Relaxed structures: Ia-3 Sc2O3(110) on Fm-3m K2SnCl6(110)

2 cells of Sc2O3(110) on 2 of K2SnCl6(110), with [001] along [001]; the film is strained by +0.4% and +0.4% in the plane and −0.2% along its normal. The learned potential PET-MAD placed the film on the substrate, for up to three pairs of terminations. DFT then relaxed up to 6 Å on each side of the interface, with the rest of the substrate held and the rest of the film rigid, and the same atoms of each slab alone.

The strained slab of Ia-3 Sc2O3(110) alone (144 O and 96 Sc atoms), relaxed in r2SCAN+rVV10:
240
Lattice="0 9.8807 0 -13.9734 0 0 0 0 33.6" pbc="T T F"
O -13.699 2.524 7.077
O -6.713 7.464 7.077
O -10.428 2.612 7.154
O -3.441 7.552 7.154
O -6.994 0.512 7.334
Sc -8.943 1.245 7.334
O -3.204 1.884 7.311
O -0.008 5.453 7.334
Sc -1.956 6.186 7.334
O -10.191 6.824 7.311
Sc -12.116 1.331 7.494
Sc -5.092 1.301 7.524
Sc -12.079 6.241 7.524
Sc -5.13 6.271 7.494
Sc -1.275 1.338 7.673
O -6.664 4.898 7.68
O -3.404 4.92 7.663
Sc -8.262 6.278 7.673
O -13.65 9.838 7.68
O -10.39 9.861 7.663
Sc -13.624 3.807 8.674
Sc -6.637 8.748 8.674
O -5.341 2.681 8.902
O -12.328 7.622 8.902
O -8.526 2.235 8.986
Sc -3.341 3.378 8.985
O -11.802 4.931 8.971
O -1.54 7.176 8.986
Sc -10.328 8.318 8.985
O -4.815 9.871 8.971
Sc -10.327 3.416 9.062
Sc -3.341 8.356 9.062
O -1.354 2.697 9.21
O -8.907 4.919 9.22
O -8.341 7.637 9.21
O -1.92 9.86 9.22
O -12.158 2.276 9.265
Sc -7.099 3.811 9.313
O -5.171 7.217 9.265
Sc -0.112 8.751 9.313
O -0.03 4.834 10.544
O -3.255 4.91 10.475
O -7.017 9.774 10.545
O -10.242 9.85 10.475
Sc -5.373 1.288 10.602
Sc -12.36 6.228 10.602
O -13.671 0.355 10.751
Sc -8.592 1.273 10.844
Sc -1.617 1.283 10.825
O -6.684 5.295 10.751
Sc -8.604 6.223 10.825
Sc -1.605 6.214 10.844
O -3.513 2.22 10.867
O -10.5 7.16 10.867
Sc -11.825 1.277 11.063
O -6.916 2.579 11.136
O -10.175 2.666 11.071
Sc -4.838 6.217 11.063
O -13.903 7.519 11.136
O -3.188 7.606 11.071
Sc -3.104 3.747 12.288
Sc -10.091 8.687 12.288
O -5.03 0.33 12.376
O -1.293 2.575 12.446
O -8.841 4.814 12.37
O -12.017 5.27 12.376
O -8.28 7.515 12.446
O -1.854 9.755 12.37
Sc -13.835 4.095 12.536
Sc -6.847 4.099 12.534
Sc -13.834 9.04 12.534
Sc -6.848 9.035 12.536
O -12.404 2.57 12.624
O -5.417 7.511 12.624
O -8.66 0.328 12.693
O -4.855 4.815 12.699
O -1.673 5.268 12.693
O -11.841 9.755 12.699
Sc -10.591 3.745 12.781
Sc -3.604 8.686 12.781
Sc -1.858 1.274 14.025
O -6.758 2.572 13.952
O -3.513 2.667 14.023
Sc -8.845 6.214 14.025
O -13.745 7.512 13.952
O -10.5 7.607 14.023
O -10.185 2.217 14.199
O -3.198 7.157 14.199
O -0.018 0.333 14.347
Sc -12.086 1.274 14.272
Sc -5.101 1.275 14.272
O -7.005 5.274 14.347
Sc -12.088 6.215 14.272
Sc -5.1 6.215 14.272
Sc -8.343 1.278 14.519
O -13.677 4.824 14.519
Sc -1.357 6.218 14.519
O -6.69 9.765 14.519
O -10.431 4.918 14.591
O -3.445 9.859 14.591
O -12.334 2.677 15.843
Sc -6.597 3.744 15.761
O -5.348 7.618 15.843
Sc -13.583 8.685 15.761
O -1.543 2.223 15.851
O -4.784 4.92 15.92
O -8.53 7.164 15.851
O -11.771 9.861 15.92
Sc -10.341 3.393 16.009
Sc -3.354 3.396 16.009
Sc -10.34 8.336 16.009
Sc -3.354 8.333 16.009
O -1.921 4.916 16.098
O -8.908 9.857 16.098
O -5.17 2.221 16.167
O -8.348 2.678 16.172
O -12.157 7.162 16.167
O -1.361 7.618 16.172
Sc -0.112 3.747 16.255
Sc -7.099 8.687 16.255
O -10.25 4.921 17.426
O -3.263 9.862 17.426
Sc -12.338 1.278 17.498
O -7.007 4.82 17.498
Sc -5.351 6.218 17.498
O -0.02 9.761 17.498
O -6.688 0.335 17.671
Sc -8.594 1.278 17.746
Sc -1.606 1.276 17.745
O -13.675 5.275 17.671
Sc -8.593 6.216 17.745
Sc -1.607 6.218 17.746
O -10.502 2.218 17.821
O -3.515 7.159 17.821
Sc -4.848 1.273 17.993
O -3.194 2.672 17.993
Sc -11.835 6.214 17.993
O -10.18 7.612 17.993
O -13.925 2.571 18.064
O -6.938 7.511 18.064
Sc -10.091 3.747 19.235
Sc -3.104 8.687 19.235
O -12.017 0.33 19.324
O -1.854 4.814 19.318
O -5.03 5.27 19.324
O -8.841 9.755 19.318
O -8.28 2.575 19.394
O -1.293 7.515 19.394
Sc -13.834 4.099 19.482
Sc -6.848 4.095 19.483
Sc -13.835 9.035 19.483
Sc -6.847 9.04 19.482
O -1.673 0.328 19.64
O -5.417 2.57 19.572
O -11.841 4.815 19.647
O -8.66 5.268 19.64
O -12.404 7.511 19.572
O -4.855 9.755 19.647
Sc -3.604 3.745 19.729
Sc -10.591 8.686 19.729
O -13.745 2.572 20.899
O -6.758 7.512 20.899
Sc -8.845 1.274 20.972
O -10.5 2.667 20.97
Sc -1.858 6.214 20.972
O -3.513 7.607 20.97
O -3.198 2.217 21.146
O -10.185 7.157 21.146
Sc -12.088 1.275 21.219
Sc -5.1 1.274 21.22
Sc -12.086 6.215 21.22
Sc -5.101 6.215 21.219
O -7.005 0.333 21.294
O -0.018 5.274 21.294
Sc -1.357 1.278 21.466
O -6.69 4.824 21.467
O -3.445 4.918 21.539
Sc -8.343 6.218 21.466
O -13.677 9.765 21.467
O -10.431 9.859 21.539
Sc -13.582 3.727 22.681
Sc -6.595 8.668 22.681
O -8.501 2.249 22.772
O -5.361 2.692 22.771
O -1.514 7.19 22.772
O -12.348 7.632 22.771
Sc -10.34 3.405 22.904
Sc -3.337 3.386 22.929
O -11.756 4.922 22.851
Sc -10.323 8.327 22.929
Sc -3.353 8.345 22.904
O -4.77 9.863 22.851
O -8.917 4.92 23.028
O -1.931 9.861 23.028
O -12.156 2.212 23.119
O -1.361 2.671 23.1
Sc -7.123 3.758 23.145
O -5.17 7.152 23.119
O -8.347 7.611 23.1
Sc -0.137 8.698 23.145
O -0.029 4.884 24.342
O -7.016 9.825 24.342
O -10.214 0.016 24.354
Sc -5.334 1.314 24.416
O -3.228 4.957 24.354
Sc -12.321 6.255 24.416
O -13.699 0.364 24.605
O -6.713 5.305 24.605
Sc -8.584 1.312 24.712
O -3.523 2.245 24.727
Sc -1.597 6.253 24.712
O -10.51 7.186 24.727
Sc -1.661 1.309 24.778
Sc -8.647 6.249 24.778
O -10.171 2.709 24.876
O -3.184 7.649 24.876
Sc -11.85 1.297 25.014
O -6.924 2.603 25.036
Sc -4.863 6.237 25.014
O -13.911 7.544 25.036
Sc -3.027 3.874 26.062
Sc -10.014 8.815 26.062
O -5.05 0.34 26.19
O -1.302 2.697 26.15
Sc -13.864 4.101 26.203
Sc -6.831 4.165 26.228
O -12.036 5.28 26.19
O -8.289 7.637 26.15
Sc -6.877 9.041 26.203
Sc -13.818 9.106 26.228
O -8.797 4.727 26.347
O -1.811 9.667 26.347
O -12.327 2.667 26.418
Sc -10.687 3.9 26.387
O -5.34 7.607 26.418
Sc -3.7 8.84 26.387
O -8.577 0.356 26.51
O -4.895 4.59 26.507
O -1.59 5.297 26.51
O -11.881 9.531 26.507
